Relaxed point defects in CdBe4Te5 (I-4)

Each is one defect in a periodic cell, named by the atoms that it adds and removes. Nearby atoms may have rearranged, and its site needn't be the most stable one. Unless it was free, the lattice is the bulk crystal's, which may come from another functional.

One Te vacancy (Be20Cd5Te24, charge +2), relaxed in r2SCAN:
49
Lattice="0 9.1973 -5.8536 9.1973 0 -5.8536 -4.5987 -4.5987 -8.7804" pbc="T T T"
Be 3.695 1.736 -17.553
Te 5.604 2.56 -16.246
Te 0.036 4.555 -16.158
Te 1.999 1.022 -15.924
Be 2.783 -0.896 -14.636
Be 0.961 2.818 -14.619
Cd 4.64 4.597 -14.596
Te 1.011 -1.997 -13.359
Te -1.032 2.022 -13.4
Te 4.568 0.028 -13.172
Te 2.601 3.58 -12.996
Te 6.617 5.626 -12.971
Be 1.796 -3.668 -11.77
Cd 0.009 0.002 -11.708
Be 3.666 1.818 -11.673
Be 7.415 3.692 -11.704
Be 1.787 5.488 -11.743
Be 5.509 7.414 -11.688
Be 5.247 -1.364 -11.378
Be -1.575 3.213 -11.447
Te 3.542 -2.62 -10.377
Te 5.618 2.604 -10.427
Te 3.569 6.595 -10.446
Te -0.014 4.592 -10.269
Te 7.2 -1.033 -10.073
Te 1.99 1.022 -10.056
Te -2.034 -1.043 -10.034
Te 7.223 8.168 -10.034
Be -0.515 -2.635 -9.178
Be 2.819 8.287 -8.851
Be 2.817 -0.882 -8.75
Be 6.364 0.942 -8.798
Be 0.92 2.812 -8.751
Cd 4.587 4.604 -8.781
Be -0.938 6.34 -8.769
Be -2.799 0.91 -8.734
Te 1.007 -1.994 -7.479
Te -1.03 2.032 -7.494
Te 8.173 2.065 -7.519
Te 1.067 7.14 -7.546
Te 4.618 0.005 -7.304
Te 2.596 3.575 -7.138
Cd 8.877 -0.176 -6.155
Cd -0.015 0.047 -5.861
Be 3.682 1.784 -5.856
Be 1.759 5.472 -5.864
Te 0.006 4.589 -4.388
Te 2.012 1.021 -4.22
Be 0.93 2.804 -2.949

One Te vacancy (Be20Cd5Te24, charge -2), relaxed in r2SCAN:
49
Lattice="0 9.1973 -5.8536 9.1973 0 -5.8536 -4.5987 -4.5987 -8.7804" pbc="T T T"
Be 3.571 1.835 -17.632
Te 0.033 4.55 -16.281
Te 5.503 2.508 -16.214
Te 1.943 0.993 -15.95
Be 2.815 -1.007 -14.754
Be 0.845 2.835 -14.686
Cd 4.538 4.568 -14.618
Te 0.977 -1.975 -13.399
Te -1.18 2.237 -13.381
Cd -2.49 5.579 -13.262
Te 4.606 -0.2 -13.168
Te 2.537 3.502 -12.99
Te 6.563 5.598 -13.017
Be 1.794 -3.79 -11.877
Cd -0.103 0.128 -11.852
Be 1.724 5.493 -11.77
Be 3.681 1.672 -11.724
Be 7.377 3.67 -11.745
Be 5.565 7.439 -11.67
Be 5.488 -2.118 -11.573
Be -2.027 3.796 -11.523
Te 3.539 6.593 -10.482
Te 3.476 -2.655 -10.411
Te 5.596 2.547 -10.445
Te 7.39 8.25 -10.266
Te -1.999 -1.026 -10.184
Te -0.082 4.623 -10.248
Te 7.148 -1.099 -10.085
Te 1.945 0.985 -10.1
Be -0.935 -2.909 -9.029
Be 2.767 -0.941 -8.784
Be -2.865 0.793 -8.792
Be 6.429 0.903 -8.777
Be 0.866 2.809 -8.795
Cd 4.547 4.581 -8.828
Be 2.726 8.233 -8.814
Be -0.871 6.426 -8.713
Te 0.943 -2.061 -7.586
Te -1.062 1.96 -7.523
Te 8.236 1.844 -7.44
Te 0.921 7.382 -7.413
Te 4.581 -0.007 -7.345
Te 2.528 3.621 -7.155
Cd -0.044 -0.087 -5.887
Be 3.644 1.792 -5.888
Be 1.667 5.633 -5.925
Te -0.06 4.593 -4.413
Te 1.956 0.997 -4.273
Be 0.818 2.781 -2.934

One Te vacancy (Be20Cd5Te24, charge +1, atomic moments summing to 0.4 μB), relaxed in r2SCAN:
49
Lattice="0 9.1973 -5.8536 9.1973 0 -5.8536 -4.5987 -4.5987 -8.7804" pbc="T T T"
Be 3.658 1.777 -17.594
Te 5.59 2.565 -16.27
Te 0.02 4.537 -16.176
Te 1.992 1.014 -15.946
Be 2.791 -0.938 -14.702
Be 0.943 2.804 -14.631
Cd 4.625 4.596 -14.611
Te 1.009 -2.013 -13.381
Te -1.042 2.013 -13.4
Te 4.555 0.006 -13.191
Te 2.596 3.57 -12.997
Te 6.598 5.619 -12.978
Be 1.79 -3.719 -11.797
Cd -0.005 -0.017 -11.729
Be 3.67 1.797 -11.677
Be 7.406 3.687 -11.712
Be 1.782 5.492 -11.742
Be 5.539 7.437 -11.698
Be 5.273 -1.486 -11.476
Be -1.636 3.316 -11.516
Te 3.573 6.606 -10.455
Te 3.518 -2.628 -10.397
Te 5.622 2.588 -10.416
Te -0.029 4.615 -10.266
Te 7.176 -1.06 -10.099
Te -2.044 -1.046 -10.063
Te 1.976 1.015 -10.063
Te 7.296 8.212 -10.133
Be -0.643 -2.716 -9.118
Be 2.785 -0.904 -8.766
Be -2.817 0.9 -8.76
Be 6.382 0.904 -8.784
Be 0.899 2.815 -8.768
Cd 4.574 4.602 -8.8
Be 2.772 8.255 -8.828
Be -0.935 6.383 -8.736
Cd -4.193 -4.392 -8.509
Te 0.964 -2.018 -7.491
Te 8.204 1.932 -7.463
Te -1.04 2.013 -7.504
Te 0.985 7.262 -7.466
Te 4.591 -0.007 -7.324
Te 2.576 3.584 -7.152
Cd -0.024 0.027 -5.858
Be 3.664 1.779 -5.866
Be 1.725 5.514 -5.906
Te -0.007 4.587 -4.395
Te 1.993 1.012 -4.224
Be 0.868 2.785 -2.935

One Te vacancy (Be20Cd5Te24, charge -3, atomic moments summing to 0.5 μB), relaxed in r2SCAN:
49
Lattice="0 9.1973 -5.8536 9.1973 0 -5.8536 -4.5987 -4.5987 -8.7804" pbc="T T T"
Be 3.643 1.827 -17.656
Te 5.612 2.53 -16.328
Te 0.018 4.527 -16.228
Te 1.997 0.994 -15.984
Be 2.812 -0.973 -14.724
Be 0.881 2.783 -14.704
Cd 4.589 4.574 -14.747
Te 0.99 -2.042 -13.395
Te -1.048 1.972 -13.431
Te 4.512 -0.002 -13.16
Te 2.554 3.591 -13.049
Te 6.559 5.595 -13.04
Cd -2.624 5.735 -12.969
Be -1.82 3.686 -11.853
Be 1.806 -3.807 -11.835
Cd -0.129 -0.056 -11.76
Be 7.375 3.676 -11.751
Be 1.735 5.521 -11.766
Be 5.377 -1.854 -11.71
Be 3.63 1.792 -11.744
Be 5.576 7.436 -11.673
Te 3.555 6.6 -10.473
Te 3.463 -2.586 -10.417
Te 5.59 2.571 -10.436
Te -0.07 4.606 -10.303
Te 7.397 8.241 -10.257
Te -2.037 -1.122 -10.054
Te 7.083 -1.035 -10.06
Te 1.922 0.999 -10.123
Be -0.967 -3.061 -8.813
Be 2.728 -0.929 -8.786
Be -2.899 0.831 -8.814
Be 0.857 2.816 -8.831
Cd 4.561 4.598 -8.813
Be -0.888 6.428 -8.766
Be 2.727 8.222 -8.794
Be 6.436 0.932 -8.735
Te 0.917 -2.033 -7.54
Te -1.075 1.977 -7.536
Te 8.231 1.852 -7.383
Te 0.923 7.335 -7.421
Te 4.565 -0.015 -7.339
Te 2.538 3.57 -7.18
Be 1.701 5.564 -5.96
Cd -0.107 -0.062 -5.853
Be 3.638 1.758 -5.873
Te -0.029 4.563 -4.422
Te 1.942 0.987 -4.247
Be 0.82 2.762 -2.883

One Be vacancy (Be19Cd5Te25, charge -1, atomic moments summing to 0.6 μB), loosely relaxed in r2SCAN:
49
Lattice="0 9.1973 -5.8536 9.1973 0 -5.8536 -4.5987 -4.5987 -8.7804" pbc="T T T"
Be 3.7 1.798 -17.556
Te 5.629 2.62 -16.277
Te 0.023 4.607 -16.09
Te 2 1.013 -15.94
Be 2.814 -0.925 -14.668
Be 0.932 2.82 -14.616
Cd 4.688 4.649 -14.583
Te 1.024 -2.012 -13.352
Te -1.005 2.011 -13.356
Te 4.578 0.011 -13.196
Te 2.621 3.578 -13.007
Te -2.608 5.623 -13.014
Te 6.63 5.667 -12.967
Be 1.798 -3.685 -11.706
Be 5.516 -1.734 -11.69
Cd 0.002 0 -11.709
Be 3.686 1.788 -11.693
Be -1.747 3.712 -11.716
Be 7.367 3.744 -11.718
Be 1.79 5.513 -11.724
Be 5.507 7.355 -11.671
Te 3.584 -2.592 -10.428
Te 5.615 2.585 -10.412
Te 3.569 6.614 -10.406
Te 0.059 4.572 -10.306
Te 7.152 -1.066 -10.066
Te -2.007 -1.016 -10.062
Te 2.004 1.017 -10.064
Te 7.204 8.188 -10.069
Be -0.905 -2.812 -8.758
Be 2.825 -0.917 -8.784
Be -2.819 0.936 -8.793
Be 6.363 0.872 -8.816
Be 0.901 2.841 -8.778
Cd 4.578 4.596 -8.791
Be 2.803 8.264 -8.721
Te 1.019 7.131 -7.569
Te 1.021 -1.981 -7.488
Te -1.031 2.029 -7.496
Te 8.177 1.974 -7.509
Te 4.595 -0.013 -7.302
Te 2.595 3.573 -7.132
Be 1.781 5.574 -5.892
Cd 0.043 9.111 -5.914
Cd -0.08 -0.004 -5.808
Be 3.672 1.767 -5.832
Te 0.005 4.608 -4.391
Te 1.994 1.003 -4.202
Be 0.906 2.815 -2.921

One interstitial Te atom (Be20Cd5Te26, charge -2), loosely relaxed in r2SCAN:
51
Lattice="0 9.1973 -5.8536 9.1973 0 -5.8536 -4.5987 -4.5987 -8.7804" pbc="T T T"
Be 3.638 1.897 -17.549
Te 5.612 2.596 -16.245
Te -0.07 4.594 -16.091
Te 1.962 1.262 -15.815
Be 0.857 2.962 -14.557
Cd 4.587 4.604 -14.617
Be 2.677 -0.371 -14.138
Te -1.043 1.991 -13.342
Te -2.731 5.435 -13.179
Te 0.968 -1.787 -13.146
Te 4.664 0.132 -12.971
Te 6.648 5.54 -13.024
Te 2.616 3.564 -12.941
Be 5.351 -2.022 -11.879
Be -1.83 3.656 -11.757
Be 1.665 -3.66 -11.726
Be 7.441 3.654 -11.696
Be 1.803 5.472 -11.713
Be 5.563 7.343 -11.745
Cd -0.199 0.069 -11.504
Be 3.744 1.85 -11.549
Te 3.5 -2.679 -10.464
Te 3.701 6.385 -10.455
Te 5.713 2.56 -10.352
Te 0.022 4.475 -10.29
Te 7.161 8.248 -10.118
Te -2.184 -1.06 -9.991
Te 2.013 0.976 -10.026
Be 6.588 0.547 -9.178
Be -0.894 6.24 -8.862
Be 2.952 8.127 -8.928
Be -0.994 -2.851 -8.782
Be 2.89 -0.963 -8.802
Be -2.818 0.922 -8.717
Be 0.969 2.766 -8.733
Cd 4.739 4.512 -8.65
Te 1.062 7.053 -7.554
Te 1.043 -2.089 -7.548
Te 4.871 -0.108 -7.511
Te -0.958 1.959 -7.462
Te 2.667 3.499 -7.104
Te 7.802 2.617 -6.844
Cd 9.005 0.107 -6.199
Be 4.158 1.739 -6.064
Cd 0.25 -0.038 -5.856
Be 1.788 5.431 -5.857
Te -2.112 -1.49 -4.559
Te 2.682 0.777 -4.572
Te -0.068 4.661 -4.328
Te -0.254 0.879 -3.269
Be 0.365 3.028 -2.526

One interstitial Te atom (Be20Cd5Te26, charge -1, atomic moments summing to 0.6 μB), loosely relaxed in r2SCAN:
51
Lattice="0 9.1973 -5.8536 9.1973 0 -5.8536 -4.5987 -4.5987 -8.7804" pbc="T T T"
Be 3.619 1.927 -17.528
Te 5.593 2.619 -16.239
Te -0.086 4.571 -16.132
Te 1.952 1.196 -15.823
Be 0.852 2.924 -14.579
Cd 4.576 4.615 -14.596
Be 2.624 -0.514 -14.217
Te -1.053 2.017 -13.338
Te 0.887 -1.851 -13.159
Te -2.677 5.505 -13.104
Te 4.608 0.089 -13.017
Te 2.605 3.536 -12.951
Te 6.644 5.566 -13.017
Be 5.397 -1.949 -11.809
Be 1.678 -3.666 -11.721
Be -1.825 3.672 -11.728
Be 7.443 3.691 -11.679
Be 1.81 5.449 -11.719
Be 5.563 7.359 -11.727
Be 3.741 1.819 -11.563
Cd -0.155 0.114 -11.527
Te 3.515 -2.659 -10.455
Te 5.74 2.536 -10.367
Te 3.739 6.291 -10.44
Te 7.111 -1.363 -10.277
Te 0.024 4.504 -10.277
Te 7.162 8.262 -10.107
Te -2.121 -1.006 -9.972
Te 2.019 0.991 -10.008
Be 6.739 0.737 -9.011
Be 2.961 8.011 -8.899
Be -0.978 -2.87 -8.806
Be 2.9 -0.95 -8.796
Be -0.887 6.257 -8.834
Be -2.849 0.956 -8.718
Be 0.948 2.783 -8.737
Cd 4.727 4.426 -8.629
Te 1.057 -2.144 -7.597
Te 4.866 -0.059 -7.476
Te -1.001 2.007 -7.478
Te 1.046 7.086 -7.54
Te 2.601 3.531 -7.072
Te 7.825 2.452 -6.965
Cd 9.106 0.075 -6.104
Cd -0.055 -0.168 -6.023
Be 3.999 1.774 -6.036
Be 1.763 5.484 -5.826
Te 2.562 0.395 -4.807
Te -0.084 4.737 -4.318
Te 0.081 1.07 -3.384
Be 0.465 3.177 -2.509

One interstitial Cd atom (Be20Cd6Te25, charge +2), relaxed in r2SCAN:
51
Lattice="0 9.1973 -5.8536 9.1973 0 -5.8536 -4.5987 -4.5987 -8.7804" pbc="T T T"
Be 3.673 1.85 -17.499
Te 5.652 2.611 -16.282
Te 0.015 4.59 -16.139
Te 2.019 1.05 -15.908
Cd 4.593 4.598 -14.66
Be 2.789 -0.843 -14.616
Be 0.925 2.841 -14.632
Cd -4.529 4.522 -14.583
Te 1.027 -1.993 -13.357
Te -1 2.028 -13.372
Te 4.608 0.003 -13.183
Te 6.606 5.687 -13.056
Te 2.619 3.565 -13.003
Te -2.552 5.63 -12.995
Be 5.518 -1.779 -11.755
Be 7.368 3.81 -11.814
Be 1.794 -3.669 -11.737
Cd 0.027 0.031 -11.741
Be 3.646 1.747 -11.749
Be -1.754 3.694 -11.732
Be 1.819 5.47 -11.721
Be 5.537 7.435 -11.692
Te 3.618 -2.593 -10.471
Te 3.591 6.618 -10.462
Te 5.533 2.672 -10.423
Te 0.024 4.602 -10.26
Te 7.213 -1.005 -10.093
Te 2.017 1.023 -10.072
Te 7.202 8.189 -10.061
Te -1.933 -0.994 -10.036
Be 2.874 -0.913 -8.86
Be -0.905 -2.86 -8.812
Be -2.849 0.913 -8.81
Be 0.969 2.844 -8.798
Be -0.851 6.383 -8.792
Be 2.844 8.249 -8.798
Be 6.31 0.918 -8.742
Cd 4.589 4.71 -8.723
Te 1.12 -2.134 -7.622
Te -1.003 2.016 -7.534
Te 1.054 7.191 -7.518
Te 8.19 1.999 -7.403
Te 4.587 -0.005 -7.31
Te 2.606 3.586 -7.146
Cd 0.135 -0.231 -6.051
Be 3.72 1.821 -5.886
Be 1.844 5.531 -5.902
Cd -0.843 1.861 -4.481
Te 0.038 4.693 -4.375
Te 2.046 1.025 -4.222
Be 1.013 2.883 -2.827

One interstitial Be atom (Be21Cd5Te25, charge +2), relaxed in r2SCAN:
51
Lattice="0 9.1973 -5.8536 9.1973 0 -5.8536 -4.5987 -4.5987 -8.7804" pbc="T T T"
Be 3.675 1.807 -17.569
Te 5.589 2.628 -16.288
Te -0.017 4.646 -16.127
Te 2.01 1.078 -15.913
Be 2.821 -0.88 -14.678
Be 0.887 2.875 -14.652
Cd 4.543 4.647 -14.679
Cd 4.498 -4.411 -14.548
Te 1.029 -1.96 -13.378
Te -1.026 2.01 -13.388
Te 4.584 0.029 -13.2
Te 2.565 3.611 -13.013
Te 6.567 5.625 -13.025
Te -2.587 5.651 -13.008
Be -1.936 3.632 -11.857
Be 1.734 5.561 -11.823
Be 5.599 7.451 -11.77
Be 1.759 -3.642 -11.742
Be 5.483 -1.743 -11.721
Cd -0.018 0.012 -11.707
Be 3.655 1.808 -11.739
Be 7.407 3.715 -11.744
Te 3.55 -2.545 -10.466
Te 5.606 2.601 -10.475
Te 3.513 6.626 -10.416
Te -0.041 4.668 -10.268
Te -2.029 -0.988 -10.083
Te 7.162 -0.971 -10.104
Te 1.988 1.062 -10.094
Te 7.163 8.187 -10.071
Be 1.924 5.394 -8.884
Be -0.932 -2.776 -8.815
Be 2.794 -0.878 -8.829
Be -2.842 0.938 -8.819
Be 6.362 0.938 -8.819
Be 0.862 2.802 -8.802
Cd 4.739 4.591 -8.801
Be -1.016 6.46 -8.794
Be 2.811 8.421 -8.823
Te 8.164 2.045 -7.56
Te 0.994 -1.95 -7.546
Te -1.055 2.049 -7.53
Te 0.989 7.257 -7.525
Te 4.587 0 -7.338
Te 2.554 3.664 -7.182
Cd -0.026 0.039 -5.892
Be 3.768 1.731 -5.828
Be 1.732 5.567 -5.819
Te -0.031 4.629 -4.404
Te 1.989 1.096 -4.28
Be 0.917 2.869 -2.944

Te in place of one Cd atom (Be20Cd4Te26, charge +1, atomic moments summing to 0.6 μB), loosely relaxed in r2SCAN:
50
Lattice="0 9.1973 -5.8536 9.1973 0 -5.8536 -4.5987 -4.5987 -8.7804" pbc="T T T"
Be 3.692 1.788 -17.558
Te 5.61 2.579 -16.264
Te -0.014 4.593 -16.088
Te 1.986 1.053 -15.924
Be 2.769 -0.851 -14.599
Be 0.905 2.83 -14.61
Cd 4.589 4.588 -14.624
Te -1.032 1.992 -13.355
Te 1.013 -2.004 -13.34
Te 4.582 0 -13.155
Te 2.583 3.573 -12.982
Te 6.602 5.612 -12.999
Te -2.468 5.68 -12.821
Be 1.778 -3.674 -11.71
Cd -0.018 -0.013 -11.678
Be 3.655 1.779 -11.695
Be -1.774 3.611 -11.677
Be 7.415 3.683 -11.731
Be 1.784 5.508 -11.725
Be 5.546 7.42 -11.717
Be 5.473 -1.735 -11.64
Te 3.611 6.597 -10.458
Te 3.569 -2.6 -10.411
Te 5.601 2.605 -10.446
Te 0.011 4.564 -10.242
Te 1.993 1.012 -10.058
Te -2.03 -1.04 -10.038
Te 7.191 -1.006 -10.038
Te 7.179 8.181 -10.038
Te -4.225 -4.423 -9.084
Be -0.881 -2.803 -8.759
Be 2.824 -0.908 -8.791
Be -2.834 0.904 -8.779
Be 6.297 0.914 -8.819
Cd 4.589 4.597 -8.776
Be -0.969 6.333 -8.807
Be 2.862 8.272 -8.839
Be 0.917 2.788 -8.746
Te 8.043 2.166 -7.6
Te 1.094 6.998 -7.626
Te 1.045 -1.996 -7.492
Te -1.036 2 -7.499
Te 4.597 -0.013 -7.307
Te 2.606 3.541 -7.124
Cd 0.001 0.004 -5.856
Be 3.69 1.759 -5.828
Be 1.802 5.447 -5.833
Te -0.004 4.602 -4.4
Te 1.992 1.015 -4.193
Be 0.918 2.84 -2.931

Te in place of one Be atom (Be19Cd5Te26, charge +1, atomic moments summing to 0.6 μB), loosely relaxed in r2SCAN:
50
Lattice="0 9.1973 -5.8536 9.1973 0 -5.8536 -4.5987 -4.5987 -8.7804" pbc="T T T"
Be 3.708 1.793 -17.554
Te 5.692 2.575 -16.322
Te 0.026 4.624 -16.079
Te 2.016 1.03 -15.957
Be 2.794 -0.888 -14.668
Be 0.924 2.804 -14.665
Cd 4.642 4.563 -14.723
Cd 4.611 -4.564 -14.585
Te -1 1.936 -13.436
Te 1.044 -1.994 -13.341
Te 4.572 0.037 -13.234
Te 2.644 3.537 -13.07
Te -2.543 5.639 -12.955
Te 6.22 5.491 -12.545
Be 5.456 -1.723 -11.792
Be -1.724 3.6 -11.832
Be 1.921 5.519 -11.829
Be 1.802 -3.647 -11.686
Cd 0.001 -0.011 -11.699
Be 3.692 1.769 -11.71
Be 7.443 3.618 -11.599
Be 5.445 7.534 -11.504
Te 0.277 4.275 -10.524
Te 3.628 -2.578 -10.422
Te 5.588 2.588 -10.363
Te 7.054 -0.651 -10.279
Te 3.503 6.673 -10.343
Te 2.048 0.942 -10.072
Te -1.987 -1.017 -10.036
Te 7.222 8.222 -10.004
Te -1.473 6.068 -9.068
Be -0.893 -2.811 -8.762
Be 2.875 -0.934 -8.776
Be -2.8 0.922 -8.802
Be 0.999 2.712 -8.759
Cd 4.57 4.65 -8.763
Be 6.325 1.008 -8.658
Be 2.793 8.342 -8.708
Te 1.06 -1.999 -7.509
Te 8.188 2.022 -7.466
Te -1.019 2.066 -7.516
Te 1.081 7.232 -7.391
Te 4.6 -0.001 -7.248
Te 2.606 3.545 -7.134
Cd 0.144 0.078 -5.926
Be 1.775 5.458 -5.88
Be 3.697 1.796 -5.797
Te 0.018 4.599 -4.366
Te 2.015 1.058 -4.158
Be 0.919 2.843 -2.88

Cd in place of one Te atom (Be20Cd6Te24, charge +2), loosely relaxed in r2SCAN:
50
Lattice="0 9.1973 -5.8536 9.1973 0 -5.8536 -4.5987 -4.5987 -8.7804" pbc="T T T"
Be 3.687 1.753 -17.556
Te 5.602 2.578 -16.26
Te 0.016 4.551 -16.148
Te 1.999 1.02 -15.927
Be 2.788 -0.908 -14.659
Be 0.953 2.812 -14.619
Cd 4.622 4.603 -14.597
Te 1.011 -2.005 -13.369
Te -1.03 2.007 -13.394
Te 4.578 0.007 -13.191
Te 2.605 3.571 -12.99
Te 6.615 5.623 -12.971
Cd -2.457 5.708 -12.898
Be 1.784 -3.672 -11.76
Cd 0.018 -0.007 -11.712
Be 3.678 1.8 -11.675
Be 7.412 3.685 -11.708
Be 1.792 5.49 -11.736
Be 5.515 7.418 -11.701
Be 5.311 -1.51 -11.494
Be -1.649 3.349 -11.539
Te 3.54 -2.616 -10.395
Te 5.62 2.594 -10.424
Te 3.572 6.6 -10.447
Te -0.022 4.602 -10.268
Te -2.033 -1.029 -10.053
Te 7.201 -1.048 -10.093
Te 1.997 1.02 -10.06
Te 7.22 8.178 -10.045
Be -0.617 -2.685 -9.098
Be 2.821 -0.881 -8.772
Be -2.798 0.912 -8.75
Be 6.357 0.932 -8.796
Cd 4.588 4.597 -8.79
Be -0.937 6.359 -8.757
Be 2.806 8.278 -8.839
Be 0.914 2.792 -8.75
Te 1.003 -2.002 -7.483
Te -1.026 2.019 -7.497
Te 8.186 2.027 -7.52
Te 1.04 7.182 -7.51
Te 4.606 -0.001 -7.316
Te 2.589 3.574 -7.147
Cd 9.06 -0.075 -5.986
Cd -0.003 0.042 -5.86
Be 3.676 1.782 -5.859
Be 1.752 5.482 -5.874
Te -0.003 4.592 -4.391
Te 2.005 1.015 -4.224
Be 0.918 2.805 -2.954

Cd in place of one Te atom (Be20Cd6Te24, charge -2), relaxed in r2SCAN:
50
Lattice="0 9.1973 -5.8536 9.1973 0 -5.8536 -4.5987 -4.5987 -8.7804" pbc="T T T"
Be 3.746 1.875 -17.602
Te 5.694 2.575 -16.267
Te 0.055 4.524 -16.201
Te 2.056 1.062 -15.96
Be 0.933 2.809 -14.653
Cd 4.628 4.594 -14.688
Be 2.835 -0.874 -14.648
Te -0.968 1.967 -13.372
Te 1.061 -2.026 -13.338
Te 4.552 0.062 -13.12
Te 2.592 3.614 -12.997
Te 6.607 5.612 -12.993
Cd -2.563 5.685 -12.398
Be 1.88 -3.748 -11.762
Cd -0.006 -0.028 -11.707
Be 3.659 1.826 -11.686
Be -1.63 3.636 -11.712
Be 7.421 3.695 -11.711
Be 1.756 5.518 -11.708
Be 5.645 7.47 -11.658
Be 5.385 -1.698 -11.623
Te 3.628 6.611 -10.475
Te 5.616 2.605 -10.404
Te 3.501 -2.548 -10.331
Te 0.065 4.553 -10.169
Te 7.478 8.297 -10.207
Te -2.009 -1.017 -10.069
Te 7.118 -0.984 -9.966
Te 1.979 1.014 -10.032
Cd -3.574 -4.085 -8.99
Be -1.247 -3.13 -8.893
Be -2.85 0.895 -8.764
Cd 4.609 4.63 -8.766
Be -0.899 6.383 -8.764
Be 2.824 8.216 -8.821
Be 2.65 -0.955 -8.706
Be 6.368 0.95 -8.708
Be 0.961 2.815 -8.703
Te 0.76 -2.11 -7.464
Te -1.018 1.997 -7.472
Te 8.173 2.026 -7.455
Te 1.024 7.189 -7.492
Te 4.547 -0.02 -7.28
Te 2.644 3.569 -7.087
Be 1.806 5.528 -5.872
Cd -0.078 -0.041 -5.793
Be 3.705 1.769 -5.794
Te 0.018 4.617 -4.402
Te 1.983 1.004 -4.196
Be 0.875 2.851 -2.905

Cd in place of one Te atom (Be20Cd6Te24, charge -4), loosely relaxed in r2SCAN:
50
Lattice="0 9.1973 -5.8536 9.1973 0 -5.8536 -4.5987 -4.5987 -8.7804" pbc="T T T"
Be 3.66 1.793 -17.592
Te 5.63 2.499 -16.326
Te 0.02 4.556 -16.181
Te 2.01 0.982 -15.942
Cd 4.621 4.541 -14.756
Be 0.885 2.803 -14.693
Be 2.846 -0.937 -14.628
Cd -3.726 4.548 -14.167
Te -1.047 1.973 -13.48
Te 1.016 -2.004 -13.32
Te 4.537 0.073 -13.112
Te 2.554 3.624 -13.046
Te 6.58 5.59 -13.039
Be -2.042 3.813 -12.131
Be 1.825 -3.754 -11.766
Be 1.7 5.533 -11.755
Cd -0.103 0.05 -11.711
Be 3.653 1.862 -11.725
Be 7.397 3.671 -11.75
Be 5.546 7.415 -11.683
Be 5.465 -1.643 -11.611
Te 3.562 6.579 -10.474
Te 3.557 -2.562 -10.408
Te 5.614 2.611 -10.413
Te -0.06 4.544 -10.338
Te 7.277 8.181 -10.172
Te -1.992 -1.079 -10.051
Te 1.998 1.021 -10.092
Te 7.129 -0.918 -9.938
Be -0.919 6.349 -8.855
Be -1 -2.999 -8.762
Be 2.827 -0.905 -8.776
Be -2.886 0.848 -8.797
Be 0.934 2.841 -8.813
Cd 4.564 4.608 -8.774
Be 2.787 8.221 -8.81
Be 6.444 1.02 -8.637
Te 1.013 -1.985 -7.555
Te 0.975 7.128 -7.559
Te -1.04 1.987 -7.532
Te 4.601 0.026 -7.281
Te 8.254 1.925 -7.331
Te 2.597 3.512 -7.126
Cd -2.293 -3.084 -6.797
Cd -0.123 -0.099 -5.88
Be 1.763 5.472 -5.949
Be 3.675 1.763 -5.783
Te -0.015 4.562 -4.41
Te 1.94 0.975 -4.212
Be 0.873 2.789 -2.851

Cd in place of one Te atom (Be20Cd6Te24, charge -3, atomic moments summing to 0.4 μB), relaxed in r2SCAN:
50
Lattice="0 9.1973 -5.8536 9.1973 0 -5.8536 -4.5987 -4.5987 -8.7804" pbc="T T T"
Be 3.634 1.764 -17.57
Te 5.597 2.525 -16.323
Te 0.035 4.571 -16.165
Te 1.999 0.959 -15.923
Be 0.906 2.801 -14.677
Cd 4.606 4.57 -14.737
Be 2.868 -0.952 -14.623
Cd -3.907 4.289 -13.968
Te -1.035 1.97 -13.462
Te 1.017 -2.009 -13.337
Te 4.561 0.068 -13.113
Te 2.57 3.625 -13.031
Te 6.582 5.597 -13.039
Be -2.138 3.769 -12.165
Be 1.806 -3.738 -11.761
Cd -0.064 0.028 -11.737
Be 3.669 1.855 -11.712
Be 7.405 3.683 -11.738
Be 1.706 5.537 -11.747
Be 5.51 7.399 -11.706
Be 5.476 -1.689 -11.614
Te 3.551 6.584 -10.46
Te 3.548 -2.557 -10.415
Te 5.639 2.607 -10.392
Te -0.109 4.586 -10.37
Te -1.972 -1.048 -10.063
Te 1.985 1.038 -10.102
Te 7.191 8.144 -10.13
Te 7.145 -0.933 -9.963
Be -0.861 -2.903 -8.8
Be 2.828 -0.883 -8.793
Be -2.87 0.873 -8.797
Be 0.888 2.862 -8.843
Cd 4.566 4.611 -8.78
Be -0.914 6.377 -8.841
Be 2.801 8.249 -8.802
Be 6.493 0.992 -8.636
Te 1.042 -1.96 -7.544
Te -1.043 2.004 -7.535
Te 0.989 7.162 -7.549
Te 4.614 0.022 -7.3
Te 8.314 1.883 -7.291
Te 2.578 3.526 -7.162
Cd -2.332 -3.075 -6.98
Cd -0.089 -0.052 -5.868
Be 1.77 5.479 -5.949
Be 3.676 1.767 -5.82
Te -0.007 4.566 -4.398
Te 1.97 0.997 -4.214
Be 0.891 2.785 -2.845

Be in place of one Te atom (Be21Cd5Te24, charge +2), loosely relaxed in r2SCAN:
50
Lattice="0 9.1973 -5.8536 9.1973 0 -5.8536 -4.5987 -4.5987 -8.7804" pbc="T T T"
Be 4.689 4.778 -17.723
Be 3.647 1.763 -17.617
Te 5.603 2.73 -16.362
Te 0.011 4.558 -16.169
Te 2.02 1.025 -15.961
Be 2.817 -0.945 -14.751
Be 0.972 2.815 -14.645
Cd 4.615 4.641 -14.493
Te 1.023 -2 -13.406
Te -1.013 2.055 -13.412
Te 4.581 -0.069 -13.212
Te 2.614 3.545 -12.98
Te 6.65 5.659 -12.978
Be 1.73 -3.712 -11.796
Be 5.396 -1.944 -11.834
Cd 0.036 0.022 -11.774
Be 5.487 7.44 -11.779
Be 3.737 1.749 -11.692
Be 7.429 3.701 -11.713
Be 1.836 5.501 -11.736
Be -1.582 3.451 -11.579
Te 3.52 -2.637 -10.445
Te 5.667 2.576 -10.431
Te 3.6 6.637 -10.438
Te 0.023 4.669 -10.252
Te 7.13 -1.157 -10.22
Te -2.019 -1.001 -10.103
Te 2.014 1.022 -10.091
Te 7.307 8.228 -10.123
Be -0.521 -2.615 -9.194
Be 6.428 0.838 -8.866
Be 0.931 2.836 -8.794
Cd 4.609 4.593 -8.823
Be 2.755 8.3 -8.823
Be 2.796 -0.795 -8.699
Be -2.754 0.825 -8.662
Be -0.887 6.475 -8.743
Cd -4.027 -4.082 -8.392
Te 1.034 -1.995 -7.506
Te 8.244 1.907 -7.492
Te -1.011 2.036 -7.524
Te 4.633 0.034 -7.352
Te 0.982 7.409 -7.383
Te 2.579 3.643 -7.173
Cd -0.041 0.02 -5.854
Be 3.664 1.832 -5.891
Be 1.733 5.586 -5.917
Te 0.018 4.607 -4.402
Te 1.999 1.031 -4.268
Be 0.887 2.792 -2.967
